Relaxed crystal structures

Cd2BeO3 (Cmc21), relaxed in r2SCANh:
{"group": "Cmc2_1", "cell": {"a": 10.05, "b": 5.756, "c": 4.96}, "sites": [["Cd", "8b", 0.1554, 0.187, 0], ["Be", "4a", 0, 0.3479, 0.4802], ["O", "4a", 0, 0.4127, 0.1569], ["O", "8b", 0.137, 0.1931, 0.5455]]}

Cd16Be7SnO24 (Pm), relaxed in r2SCANh:
{"group": "Pm", "cell": {"a": 7.707, "b": 10.169, "c": 7.745, "beta": 97.62}, "sites": [["Cd", "2c", 0, 0.1449, 0], ["Cd", "2c", 0.0641, 0.1536, 0.4314], ["Cd", "2c", 0.2573, 0.3367, 0.7346], ["Cd", "2c", 0.3356, 0.333, 0.1922], ["Cd", "2c", 0.4968, 0.1477, 0.4968], ["Cd", "2c", 0.5634, 0.1544, 0.9288], ["Cd", "2c", 0.7469, 0.3321, 0.2585], ["Cd", "2c", 0.7982, 0.3377, 0.6605], ["Be", "1a", 0.238, 0, 0.7681], ["Be", "1a", 0.3394, 0, 0.1694], ["Be", "1a", 0.738, 0, 0.2687], ["Be", "1a", 0.8361, 0, 0.6686], ["Be", "1b", 0.0948, 0.5, 0.4346], ["Be", "1b", 0.4914, 0.5, 0.5314], ["Be", "1b", 0.5681, 0.5, 0.9215], ["Sn", "1b", 0.9877, 0.5, 0.0126], ["O", "1a", 0.0288, 0, 0.7964], ["O", "1a", 0.3679, 0, 0.9608], ["O", "1a", 0.5304, 0, 0.2981], ["O", "1a", 0.868, 0, 0.4598], ["O", "1b", 0.1553, 0.5, 0.2302], ["O", "1b", 0.2843, 0.5, 0.5591], ["O", "1b", 0.6225, 0.5, 0.7233], ["O", "1b", 0.7477, 0.5, 0.0764], ["O", "2c", 0.0269, 0.3395, 0.8807], ["O", "2c", 0.2278, 0.1348, 0.2156], ["O", "2c", 0.2817, 0.1326, 0.6546], ["O", "2c", 0.4672, 0.3613, 0.9603], ["O", "2c", 0.5389, 0.361, 0.4267], ["O", "2c", 0.7219, 0.1338, 0.7109], ["O", "2c", 0.7794, 0.1344, 0.1562], ["O", "2c", 0.9821, 0.3637, 0.4607]]}

PbCd16Be7O24 (Pm), relaxed in r2SCANh:
{"group": "Pm", "cell": {"a": 7.695, "b": 10.209, "c": 7.767, "beta": 96.67}, "sites": [["Pb", "1a", 0, 0, 0], ["Cd", "2c", 0.0094, 0.3579, 0.9971], ["Cd", "2c", 0.0698, 0.3458, 0.4323], ["Cd", "2c", 0.2644, 0.1665, 0.7308], ["Cd", "2c", 0.3451, 0.1672, 0.1937], ["Cd", "2c", 0.505, 0.3534, 0.4907], ["Cd", "2c", 0.5691, 0.3458, 0.9242], ["Cd", "2c", 0.7571, 0.1663, 0.2533], ["Cd", "2c", 0.8029, 0.1627, 0.6553], ["Be", "1a", 0.1095, 0, 0.4297], ["Be", "1a", 0.4985, 0, 0.5337], ["Be", "1a", 0.5713, 0, 0.9241], ["Be", "1b", 0.2429, 0.5, 0.7598], ["Be", "1b", 0.3438, 0.5, 0.1653], ["Be", "1b", 0.744, 0.5, 0.2616], ["Be", "1b", 0.8388, 0.5, 0.6642], ["O", "1a", 0.1869, 0, 0.2432], ["O", "1a", 0.2922, 0, 0.5665], ["O", "1a", 0.6292, 0, 0.7227], ["O", "1a", 0.7321, 0, 0.0828], ["O", "1b", 0.0324, 0.5, 0.7884], ["O", "1b", 0.372, 0.5, 0.955], ["O", "1b", 0.5351, 0.5, 0.2909], ["O", "1b", 0.8732, 0.5, 0.4525], ["O", "2c", 0.028, 0.1834, 0.8527], ["O", "2c", 0.233, 0.3652, 0.2123], ["O", "2c", 0.2886, 0.3694, 0.6462], ["O", "2c", 0.4679, 0.1419, 0.9553], ["O", "2c", 0.5483, 0.1403, 0.4281], ["O", "2c", 0.7223, 0.3679, 0.7033], ["O", "2c", 0.7839, 0.3651, 0.1504], ["O", "2c", 0.9891, 0.1365, 0.4502]]}

Cd16ZnBe7O24 (Pm), relaxed in r2SCANh:
{"group": "Pm", "cell": {"a": 7.657, "b": 10.123, "c": 7.673, "beta": 98.03}, "sites": [["Cd", "2c", 0, 0.1589, 0], ["Cd", "2c", 0.0576, 0.1612, 0.4195], ["Cd", "2c", 0.2443, 0.3447, 0.7431], ["Cd", "2c", 0.3077, 0.3483, 0.1776], ["Cd", "2c", 0.4841, 0.161, 0.4858], ["Cd", "2c", 0.5547, 0.1609, 0.9335], ["Cd", "2c", 0.7431, 0.3455, 0.2396], ["Cd", "2c", 0.807, 0.3523, 0.675], ["Zn", "1a", 0.8183, 0, 0.6587], ["Be", "1a", 0.2292, 0, 0.7456], ["Be", "1a", 0.3136, 0, 0.1424], ["Be", "1a", 0.7092, 0, 0.2431], ["Be", "1b", 0.0667, 0.5, 0.4029], ["Be", "1b", 0.4672, 0.5, 0.5004], ["Be", "1b", 0.5658, 0.5, 0.9039], ["Be", "1b", 0.9693, 0.5, 0.0015], ["O", "1a", 0.0536, 0, 0.6005], ["O", "1a", 0.182, 0, 0.9501], ["O", "1a", 0.52, 0, 0.11], ["O", "1a", 0.6572, 0, 0.4404], ["O", "1b", 0.2743, 0.5, 0.3721], ["O", "1b", 0.4369, 0.5, 0.7091], ["O", "1b", 0.7749, 0.5, 0.8751], ["O", "1b", 0.9368, 0.5, 0.2105], ["O", "2c", 0.0241, 0.3641, 0.5137], ["O", "2c", 0.0818, 0.3653, 0.958], ["O", "2c", 0.268, 0.1384, 0.2508], ["O", "2c", 0.3367, 0.1395, 0.7091], ["O", "2c", 0.5209, 0.3664, 0.0158], ["O", "2c", 0.5781, 0.3645, 0.4543], ["O", "2c", 0.7739, 0.159, 0.7824], ["O", "2c", 0.8242, 0.1372, 0.2078]]}

PbCd16Be7O24 (P1), no spin, relaxed in r2SCANh:
{"group": "P1", "cell": {"a": 7.715, "b": 10.162, "c": 7.771, "alpha": 90.6, "beta": 96.76, "gamma": 89.91}, "sites": [["Pb", "1a", -0.0056, 1.0219, 0.0107], ["Cd", "1a", 0.0108, 0.3579, 0.9925], ["Cd", "1a", 0.0072, 0.6479, 0.9972], ["Cd", "1a", 0.0666, 0.3406, 0.4301], ["Cd", "1a", 0.0742, 0.6491, 0.4319], ["Cd", "1a", 0.2777, 0.1702, 0.7337], ["Cd", "1a", 0.2492, 0.8379, 0.7304], ["Cd", "1a", 0.3403, 0.1627, 0.1985], ["Cd", "1a", 0.3511, 0.8286, 0.1898], ["Cd", "1a", 0.5048, 0.3557, 0.4901], ["Cd", "1a", 0.506, 0.6486, 0.4945], ["Cd", "1a", 0.5729, 0.3472, 0.9255], ["Cd", "1a", 0.567, 0.6559, 0.9239], ["Cd", "1a", 0.7464, 0.1648, 0.2454], ["Cd", "1a", 0.7653, 0.8312, 0.2651], ["Cd", "1a", 0.8022, 0.1632, 0.6463], ["Cd", "1a", 0.8049, 0.8406, 0.6657], ["Be", "1a", 0.1103, -0.0019, 0.4301], ["Be", "1a", 0.498, -0.0012, 0.5347], ["Be", "1a", 0.5693, -0.0034, 0.9249], ["Be", "1a", 0.2432, 0.5019, 0.7597], ["Be", "1a", 0.3432, 0.4987, 0.1644], ["Be", "1a", 0.7444, 0.4999, 0.2614], ["Be", "1a", 0.8397, 0.5021, 0.6646], ["O", "1a", 0.1873, -0.0104, 0.2439], ["O", "1a", 0.2923, 0.0023, 0.5665], ["O", "1a", 0.6282, 0.0025, 0.724], ["O", "1a", 0.727, -0.0119, 0.0846], ["O", "1a", 0.0331, 0.5053, 0.7894], ["O", "1a", 0.3726, 0.4992, 0.9544], ["O", "1a", 0.5351, 0.5009, 0.2908], ["O", "1a", 0.8731, 0.4998, 0.453], ["O", "1a", 0.0317, 0.1908, 0.8292], ["O", "1a", 0.0248, 0.8363, 0.8773], ["O", "1a", 0.2324, 0.3633, 0.2106], ["O", "1a", 0.2315, 0.6332, 0.2106], ["O", "1a", 0.2866, 0.3726, 0.6409], ["O", "1a", 0.2897, 0.6342, 0.6503], ["O", "1a", 0.473, 0.1424, 0.9638], ["O", "1a", 0.4594, 0.8581, 0.9468], ["O", "1a", 0.5472, 0.1403, 0.4288], ["O", "1a", 0.5492, 0.8594, 0.4292], ["O", "1a", 0.7216, 0.3707, 0.703], ["O", "1a", 0.7256, 0.6358, 0.7062], ["O", "1a", 0.7869, 0.3643, 0.1498], ["O", "1a", 0.783, 0.6343, 0.1499], ["O", "1a", 0.9833, 0.1322, 0.4366], ["O", "1a", 0.9947, 0.8601, 0.4648]]}

HgCd15Be8O24 (P1), relaxed in r2SCANh:
{"group": "P1", "cell": {"a": 7.612, "b": 10.048, "c": 7.614, "alpha": 89.99, "beta": 98.4, "gamma": 90.06}, "sites": [["Hg", "1a", 0.8456, 0.6563, 0.1598], ["Cd", "1a", 0.1572, 0.8467, 0.3415], ["Cd", "1a", 0.095, 0.8441, 0.905], ["Cd", "1a", 0.9053, 0.6549, 0.5953], ["Cd", "1a", 0.5927, 0.1557, 0.4071], ["Cd", "1a", 0.908, 0.3433, 0.5936], ["Cd", "1a", 0.8422, 0.3469, 0.1558], ["Cd", "1a", 0.6573, 0.1549, 0.8442], ["Cd", "1a", 0.3387, 0.6556, 0.6493], ["Cd", "1a", 0.6549, 0.8428, 0.8421], ["Cd", "1a", 0.5933, 0.846, 0.4064], ["Cd", "1a", 0.4071, 0.6551, 0.089], ["Cd", "1a", 0.0926, 0.1546, 0.9073], ["Cd", "1a", 0.4053, 0.3446, 0.0938], ["Cd", "1a", 0.3436, 0.3438, 0.66], ["Cd", "1a", 0.1561, 0.1566, 0.3433], ["Be", "1a", 0.9334, -0.0002, 0.5855], ["Be", "1a", 0.8352, 0.0025, 0.1837], ["Be", "1a", 0.6806, 0.5, 0.8327], ["Be", "1a", 0.5851, 0.4971, 0.4337], ["Be", "1a", 0.4336, 0.0002, 0.0851], ["Be", "1a", 0.3357, 0.0005, 0.6829], ["Be", "1a", 0.1856, 0.4985, 0.3369], ["Be", "1a", 0.0865, 0.501, 0.9334], ["O", "1a", 0.1274, 0.0006, 0.7146], ["O", "1a", 0.9647, 0.0004, 0.3772], ["O", "1a", 0.567, 0.6355, 0.8712], ["O", "1a", 0.3801, 0.8645, 0.5721], ["O", "1a", 0.8232, 0.8625, 0.6296], ["O", "1a", 0.1309, 0.637, 0.8235], ["O", "1a", 0.8766, 0.5009, 0.9609], ["O", "1a", 0.7158, 0.4977, 0.6261], ["O", "1a", 0.3225, 0.1366, 0.1299], ["O", "1a", 0.1298, 0.3629, 0.8248], ["O", "1a", 0.574, 0.3625, 0.8817], ["O", "1a", 0.8802, 0.1392, 0.0744], ["O", "1a", 0.6274, 0.001, 0.2147], ["O", "1a", 0.4653, 0, 0.8771], ["O", "1a", 0.0844, 0.6378, 0.392], ["O", "1a", 0.8808, 0.8684, 0.0688], ["O", "1a", 0.3241, 0.8626, 0.1292], ["O", "1a", 0.624, 0.6372, 0.3256], ["O", "1a", 0.3787, 0.495, 0.4652], ["O", "1a", 0.2143, 0.5007, 0.1281], ["O", "1a", 0.8226, 0.1363, 0.6303], ["O", "1a", 0.6297, 0.3624, 0.3217], ["O", "1a", 0.0714, 0.3635, 0.379], ["O", "1a", 0.3795, 0.1375, 0.5729]]}

MgCd16Be7O24 (Pm), relaxed in r2SCANh:
{"group": "Pm", "cell": {"a": 7.653, "b": 10.121, "c": 7.675, "beta": 98.05}, "sites": [["Mg", "1a", 0, 0, 0], ["Cd", "2c", 0.0104, 0.3517, 0.9822], ["Cd", "2c", 0.0738, 0.3456, 0.4179], ["Cd", "2c", 0.262, 0.1611, 0.7255], ["Cd", "2c", 0.3336, 0.1608, 0.1741], ["Cd", "2c", 0.5093, 0.3486, 0.4808], ["Cd", "2c", 0.5731, 0.3446, 0.9153], ["Cd", "2c", 0.7589, 0.161, 0.2384], ["Cd", "2c", 0.8174, 0.1595, 0.6571], ["Be", "1a", 0.109, 0, 0.4146], ["Be", "1a", 0.504, 0, 0.5173], ["Be", "1a", 0.589, 0, 0.9143], ["Be", "1b", 0.2513, 0.5, 0.754], ["Be", "1b", 0.35, 0.5, 0.1575], ["Be", "1b", 0.7507, 0.5, 0.2551], ["Be", "1b", 0.8478, 0.5, 0.6567], ["O", "1a", 0.1585, 0, 0.2166], ["O", "1a", 0.2976, 0, 0.5491], ["O", "1a", 0.6361, 0, 0.7091], ["O", "1a", 0.766, 0, 0.0576], ["O", "1b", 0.0422, 0.5, 0.7831], ["O", "1b", 0.3803, 0.5, 0.9488], ["O", "1b", 0.5429, 0.5, 0.2858], ["O", "1b", 0.8802, 0.5, 0.4478], ["O", "2c", 0.0424, 0.1578, 0.8759], ["O", "2c", 0.2392, 0.3644, 0.2035], ["O", "2c", 0.296, 0.3663, 0.6422], ["O", "2c", 0.4806, 0.1394, 0.9502], ["O", "2c", 0.5496, 0.1384, 0.4084], ["O", "2c", 0.7353, 0.3654, 0.7002], ["O", "2c", 0.7936, 0.364, 0.1446], ["O", "2c", 0.9934, 0.1373, 0.4499]]}

BaCd15Be8O24 (P1), relaxed in r2SCANh:
{"group": "P1", "cell": {"a": 7.632, "b": 10.114, "c": 7.643, "alpha": 90.08, "beta": 97.78, "gamma": 90}, "sites": [["Ba", "1a", 0.8561, 0.6584, 0.158], ["Cd", "1a", 0.1766, 0.8501, 0.3633], ["Cd", "1a", 0.1003, 0.8514, 0.9043], ["Cd", "1a", 0.9098, 0.6543, 0.6136], ["Cd", "1a", 0.5957, 0.1614, 0.4014], ["Cd", "1a", 0.9111, 0.3446, 0.6086], ["Cd", "1a", 0.8418, 0.3429, 0.1566], ["Cd", "1a", 0.6656, 0.1523, 0.8458], ["Cd", "1a", 0.343, 0.6457, 0.6576], ["Cd", "1a", 0.6451, 0.8452, 0.8293], ["Cd", "1a", 0.5936, 0.8484, 0.405], ["Cd", "1a", 0.3958, 0.6553, 0.0907], ["Cd", "1a", 0.0988, 0.1519, 0.9082], ["Cd", "1a", 0.4014, 0.3483, 0.0902], ["Cd", "1a", 0.3492, 0.3306, 0.6583], ["Cd", "1a", 0.1512, 0.1595, 0.3418], ["Be", "1a", 0.933, -0.0013, 0.5785], ["Be", "1a", 0.8368, 0.0045, 0.1728], ["Be", "1a", 0.6809, 0.4906, 0.8276], ["Be", "1a", 0.5777, 0.4996, 0.4317], ["Be", "1a", 0.4339, 0.0043, 0.0869], ["Be", "1a", 0.3384, 0.0015, 0.6833], ["Be", "1a", 0.1871, 0.4954, 0.3506], ["Be", "1a", 0.0863, 0.4919, 0.9347], ["O", "1a", 0.1273, 0.0017, 0.7072], ["O", "1a", 0.9675, -0.0049, 0.3685], ["O", "1a", 0.5737, 0.632, 0.8789], ["O", "1a", 0.3923, 0.8598, 0.5898], ["O", "1a", 0.8241, 0.8619, 0.6209], ["O", "1a", 0.1314, 0.6372, 0.8403], ["O", "1a", 0.8765, 0.4772, 0.9422], ["O", "1a", 0.7137, 0.4988, 0.6196], ["O", "1a", 0.3229, 0.1399, 0.1323], ["O", "1a", 0.1452, 0.359, 0.8296], ["O", "1a", 0.5704, 0.3574, 0.8758], ["O", "1a", 0.8852, 0.1433, 0.0747], ["O", "1a", 0.6284, 0.0028, 0.2132], ["O", "1a", 0.4617, 0.0071, 0.878], ["O", "1a", 0.1026, 0.6417, 0.4207], ["O", "1a", 0.871, 0.8848, 0.0398], ["O", "1a", 0.3216, 0.8665, 0.1315], ["O", "1a", 0.5981, 0.6402, 0.3289], ["O", "1a", 0.3765, 0.4833, 0.4715], ["O", "1a", 0.2015, 0.5007, 0.1366], ["O", "1a", 0.8229, 0.1362, 0.6232], ["O", "1a", 0.6251, 0.3675, 0.3124], ["O", "1a", 0.0622, 0.3655, 0.3846], ["O", "1a", 0.3791, 0.1294, 0.5611]]}

SrCd15Be8O24 (P1), relaxed in r2SCANh:
{"group": "P1", "cell": {"a": 7.608, "b": 10.105, "c": 7.623, "alpha": 89.95, "beta": 98.3, "gamma": 89.96}, "sites": [["Sr", "1a", 0.8495, 0.6513, 0.1513], ["Cd", "1a", 0.1659, 0.8462, 0.3542], ["Cd", "1a", 0.0959, 0.8481, 0.9059], ["Cd", "1a", 0.9047, 0.6552, 0.6026], ["Cd", "1a", 0.5954, 0.1584, 0.4026], ["Cd", "1a", 0.9103, 0.3449, 0.6027], ["Cd", "1a", 0.841, 0.3384, 0.1567], ["Cd", "1a", 0.6602, 0.1527, 0.8427], ["Cd", "1a", 0.3413, 0.6486, 0.6596], ["Cd", "1a", 0.6499, 0.8442, 0.8366], ["Cd", "1a", 0.5923, 0.8459, 0.4057], ["Cd", "1a", 0.4007, 0.6546, 0.0938], ["Cd", "1a", 0.0963, 0.1529, 0.9063], ["Cd", "1a", 0.4012, 0.3464, 0.0896], ["Cd", "1a", 0.347, 0.3353, 0.6536], ["Cd", "1a", 0.1541, 0.1566, 0.342], ["Be", "1a", 0.9335, -0.0007, 0.5822], ["Be", "1a", 0.837, 0.0003, 0.1777], ["Be", "1a", 0.6829, 0.4907, 0.8311], ["Be", "1a", 0.5811, 0.5003, 0.4326], ["Be", "1a", 0.4341, 0.0016, 0.087], ["Be", "1a", 0.3372, -0.001, 0.6839], ["Be", "1a", 0.1847, 0.4982, 0.3448], ["Be", "1a", 0.0854, 0.4928, 0.9333], ["O", "1a", 0.1278, 0, 0.7115], ["O", "1a", 0.9669, -0.0025, 0.3738], ["O", "1a", 0.5781, 0.6325, 0.8843], ["O", "1a", 0.3866, 0.8587, 0.5841], ["O", "1a", 0.8231, 0.8633, 0.6268], ["O", "1a", 0.1277, 0.6362, 0.8329], ["O", "1a", 0.8774, 0.4788, 0.9504], ["O", "1a", 0.7138, 0.4977, 0.6234], ["O", "1a", 0.3234, 0.1379, 0.1314], ["O", "1a", 0.1431, 0.3596, 0.8269], ["O", "1a", 0.5695, 0.358, 0.8764], ["O", "1a", 0.8828, 0.1376, 0.0722], ["O", "1a", 0.6285, 0.0009, 0.2149], ["O", "1a", 0.4635, 0.0025, 0.8786], ["O", "1a", 0.0869, 0.6395, 0.4026], ["O", "1a", 0.8762, 0.8719, 0.059], ["O", "1a", 0.323, 0.8641, 0.1321], ["O", "1a", 0.616, 0.6384, 0.3278], ["O", "1a", 0.3766, 0.4921, 0.4695], ["O", "1a", 0.206, 0.5014, 0.1331], ["O", "1a", 0.8243, 0.137, 0.6266], ["O", "1a", 0.6258, 0.3655, 0.3161], ["O", "1a", 0.0674, 0.3636, 0.3826], ["O", "1a", 0.381, 0.1306, 0.5665]]}

CaCd15Be8O24 (P1), relaxed in r2SCANh:
{"group": "P1", "cell": {"a": 7.598, "b": 10.077, "c": 7.602, "alpha": 89.99, "beta": 98.65, "gamma": 89.99}, "sites": [["Ca", "1a", 0.8364, 0.6544, 0.1469], ["Cd", "1a", 0.1569, 0.8426, 0.3466], ["Cd", "1a", 0.0926, 0.8461, 0.9061], ["Cd", "1a", 0.9066, 0.6558, 0.5927], ["Cd", "1a", 0.5939, 0.1565, 0.404], ["Cd", "1a", 0.9058, 0.3457, 0.5957], ["Cd", "1a", 0.8431, 0.341, 0.158], ["Cd", "1a", 0.656, 0.1555, 0.8414], ["Cd", "1a", 0.3463, 0.6526, 0.6633], ["Cd", "1a", 0.6549, 0.8468, 0.8396], ["Cd", "1a", 0.5907, 0.8448, 0.4058], ["Cd", "1a", 0.402, 0.6554, 0.0955], ["Cd", "1a", 0.093, 0.155, 0.9055], ["Cd", "1a", 0.4053, 0.3448, 0.0906], ["Cd", "1a", 0.3425, 0.3413, 0.6518], ["Cd", "1a", 0.156, 0.1548, 0.3419], ["Be", "1a", 0.9336, 0.0001, 0.584], ["Be", "1a", 0.8363, -0.0005, 0.1808], ["Be", "1a", 0.6856, 0.496, 0.8354], ["Be", "1a", 0.5832, 0.5025, 0.4339], ["Be", "1a", 0.4336, 0.0005, 0.0862], ["Be", "1a", 0.3356, -0.0008, 0.6838], ["Be", "1a", 0.182, 0.5005, 0.3378], ["Be", "1a", 0.0852, 0.4957, 0.9334], ["O", "1a", 0.1276, 0, 0.7142], ["O", "1a", 0.9662, -0.0008, 0.3762], ["O", "1a", 0.5818, 0.6368, 0.8899], ["O", "1a", 0.3813, 0.8601, 0.578], ["O", "1a", 0.8234, 0.8634, 0.6285], ["O", "1a", 0.1293, 0.6364, 0.8267], ["O", "1a", 0.8786, 0.49, 0.9621], ["O", "1a", 0.7143, 0.5011, 0.6274], ["O", "1a", 0.3238, 0.1373, 0.1303], ["O", "1a", 0.1351, 0.3613, 0.8231], ["O", "1a", 0.5704, 0.3621, 0.8767], ["O", "1a", 0.8802, 0.1369, 0.0722], ["O", "1a", 0.6281, -0.0001, 0.2153], ["O", "1a", 0.4644, 0.0009, 0.8782], ["O", "1a", 0.0693, 0.6367, 0.3782], ["O", "1a", 0.8789, 0.865, 0.07], ["O", "1a", 0.3226, 0.8637, 0.1317], ["O", "1a", 0.6267, 0.6378, 0.3249], ["O", "1a", 0.3758, 0.5007, 0.4676], ["O", "1a", 0.2133, 0.499, 0.1292], ["O", "1a", 0.8239, 0.1374, 0.629], ["O", "1a", 0.6288, 0.3648, 0.3223], ["O", "1a", 0.0732, 0.3624, 0.3827], ["O", "1a", 0.3815, 0.1339, 0.5711]]}

Cd16Be7SnO24 (Pm), no spin, relaxed in r2SCANh:
{"group": "Pm", "cell": {"a": 7.707, "b": 10.17, "c": 7.744, "beta": 97.61}, "sites": [["Cd", "2c", 0, 0.1448, 0], ["Cd", "2c", 0.0639, 0.1536, 0.4315], ["Cd", "2c", 0.2572, 0.3368, 0.7345], ["Cd", "2c", 0.3353, 0.333, 0.1921], ["Cd", "2c", 0.4966, 0.1477, 0.4965], ["Cd", "2c", 0.5632, 0.1544, 0.9287], ["Cd", "2c", 0.7468, 0.3321, 0.2581], ["Cd", "2c", 0.798, 0.3377, 0.6603], ["Be", "1a", 0.2378, 0, 0.768], ["Be", "1a", 0.3392, 0, 0.1694], ["Be", "1a", 0.7378, 0, 0.2684], ["Be", "1a", 0.8357, 0, 0.6685], ["Be", "1b", 0.0945, 0.5, 0.4343], ["Be", "1b", 0.4912, 0.5, 0.5311], ["Be", "1b", 0.568, 0.5, 0.9214], ["Sn", "1b", 0.9878, 0.5, 0.0121], ["O", "1a", 0.0286, 0, 0.7963], ["O", "1a", 0.3677, 0, 0.9608], ["O", "1a", 0.5303, 0, 0.298], ["O", "1a", 0.8679, 0, 0.4597], ["O", "1b", 0.1549, 0.5, 0.23], ["O", "1b", 0.284, 0.5, 0.5588], ["O", "1b", 0.6221, 0.5, 0.7229], ["O", "1b", 0.7478, 0.5, 0.076], ["O", "2c", 0.0267, 0.3392, 0.8804], ["O", "2c", 0.2277, 0.1348, 0.2157], ["O", "2c", 0.2816, 0.1326, 0.6546], ["O", "2c", 0.4672, 0.3613, 0.9602], ["O", "2c", 0.5388, 0.361, 0.4265], ["O", "2c", 0.7216, 0.1338, 0.7107], ["O", "2c", 0.7793, 0.1344, 0.156], ["O", "2c", 0.9818, 0.3637, 0.4605]]}
